Relaxed structures: Fm-3m NdSe(100) on I41/amd Sn(110)

6 cells of NdSe(100) on 8 of Sn(110), with [011] along [1-10]; the film is strained by +0.8% and −2.0% in the plane and +0.4% along its normal. The learned potential PET-MAD placed the film on the substrate, for up to three pairs of terminations. DFT then relaxed up to 6 Å on each side of the interface, with the rest of the substrate held and the rest of the film rigid, and the same atoms of each slab alone.

The interface (24 Nd, 24 Se and 48 Sn atoms), relaxed in r2SCAN+rVV10:
96
Lattice="0 8.254 0 -12.7411 0 0 0 0 35.84" pbc="T T F"
Sn -11.144 0.005 6.535
Sn -7.958 0.005 6.535
Sn -4.773 0.005 6.535
Sn -1.588 0.005 6.535
Sn -12.736 4.132 6.535
Sn -9.551 4.132 6.535
Sn -6.366 4.132 6.535
Sn -3.18 4.132 6.535
Sn -11.934 2.068 8.522
Sn -8.748 2.068 8.522
Sn -5.563 2.068 8.522
Sn -2.378 2.068 8.522
Sn -10.341 6.195 8.522
Sn -7.156 6.195 8.522
Sn -3.97 6.195 8.522
Sn -0.785 6.195 8.522
Sn -12.731 0.005 10.655
Sn -9.546 0.005 10.655
Sn -6.36 0.005 10.655
Sn -3.175 0.005 10.655
Sn -11.138 4.132 10.655
Sn -7.953 4.132 10.655
Sn -4.768 4.132 10.655
Sn -1.582 4.132 10.655
Sn -10.416 2.017 12.708
Sn -7.254 1.979 12.715
Sn -3.92 2.074 12.697
Sn -0.78 2.075 12.667
Sn -2.525 6.123 12.693
Sn -11.897 6.179 12.702
Sn -8.768 6.212 12.705
Sn -5.566 6.175 12.667
Sn -1.476 8.114 14.577
Sn -9.498 4.034 14.736
Sn -6.346 4.04 14.674
Sn -4.833 0.093 14.874
Sn -0.03 4.13 14.941
Sn -11.112 8.118 15.069
Sn -7.968 8.184 15.092
Sn -3.171 3.978 15.233
Sn -4.137 6.337 16.841
Sn -0.942 6.328 16.847
Sn -2.47 1.314 16.891
Sn -12.033 2.033 16.904
Sn -8.839 2.205 16.896
Sn -5.524 2.212 16.903
Sn -10.568 5.707 16.901
Sn -7.242 5.768 16.898
Nd -4.472 0.453 19.438
Nd -0.186 4.584 19.396
Nd -0.379 0.451 19.512
Nd -8.816 4.568 19.516
Nd -4.631 4.582 19.471
Nd -8.798 0.486 19.622
Se -2.414 2.615 20.13
Se -10.916 2.503 20.199
Se -6.682 2.505 20.187
Se -2.417 6.581 20.166
Se -10.934 6.704 20.171
Se -6.661 6.699 20.156
Se -8.799 0.411 22.892
Se -4.54 0.415 22.882
Se -0.308 0.418 22.889
Se -8.794 4.545 22.885
Se -4.556 4.542 22.891
Se -0.297 4.539 22.902
Nd -10.921 2.474 23.086
Nd -6.669 2.471 23.08
Nd -2.428 2.486 23.059
Nd -10.924 6.604 23.079
Nd -6.67 6.608 23.072
Nd -2.424 6.595 23.064
Nd -8.801 0.425 26.004
Nd -4.554 0.425 26.004
Nd -0.307 0.425 26.004
Se -10.925 2.49 25.964
Se -6.678 2.49 25.964
Se -2.43 2.49 25.964
Nd -8.801 4.552 26.004
Nd -4.554 4.552 26.004
Nd -0.307 4.552 26.004
Se -10.925 6.617 25.964
Se -6.678 6.617 25.964
Se -2.43 6.617 25.964
Nd -10.926 2.492 28.881
Nd -6.679 2.492 28.881
Nd -2.432 2.492 28.881
Nd -10.926 6.619 28.881
Nd -6.679 6.619 28.881
Nd -2.432 6.619 28.881
Se -8.802 0.429 29.207
Se -4.555 0.429 29.207
Se -0.308 0.429 29.207
Se -8.802 4.556 29.207
Se -4.555 4.556 29.207
Se -0.308 4.556 29.207

The strained slab of Fm-3m NdSe(100) alone (24 Nd and 24 Se atoms), relaxed in r2SCAN+rVV10:
48
Lattice="0 8.254 0 -12.7411 0 0 0 0 23.04" pbc="T T F"
Se -10.943 1.965 6.888
Se -6.696 1.965 6.888
Se -2.449 1.965 6.888
Se -10.943 6.092 6.888
Se -6.696 6.092 6.888
Se -2.449 6.092 6.888
Nd -8.82 4.029 7.32
Nd -4.572 4.029 7.32
Nd -0.326 4.029 7.32
Nd -8.819 8.156 7.32
Nd -4.572 8.156 7.32
Nd -0.326 8.156 7.32
Nd -10.942 1.964 9.977
Nd -6.695 1.964 9.977
Nd -2.448 1.964 9.976
Nd -10.942 6.091 9.977
Nd -6.695 6.091 9.977
Nd -2.448 6.091 9.976
Se -8.819 4.027 10.158
Se -4.572 4.027 10.158
Se -0.325 4.027 10.158
Se -8.819 8.154 10.158
Se -4.572 8.155 10.158
Se -0.325 8.154 10.158
Se -10.941 1.963 13.017
Se -6.694 1.963 13.017
Se -2.447 1.963 13.017
Se -10.941 6.09 13.017
Se -6.694 6.09 13.017
Se -2.447 6.09 13.017
Nd -8.818 4.026 13.057
Nd -4.571 4.026 13.057
Nd -0.324 4.026 13.057
Nd -8.818 8.152 13.057
Nd -4.571 8.152 13.057
Nd -0.324 8.152 13.057
Nd -10.943 1.966 15.934
Nd -6.696 1.966 15.934
Nd -2.449 1.966 15.934
Nd -10.943 6.093 15.934
Nd -6.696 6.093 15.934
Nd -2.449 6.093 15.934
Se -8.819 4.03 16.26
Se -4.572 4.03 16.26
Se -0.325 4.03 16.26
Se -8.819 8.157 16.26
Se -4.572 8.157 16.26
Se -0.325 8.157 16.26
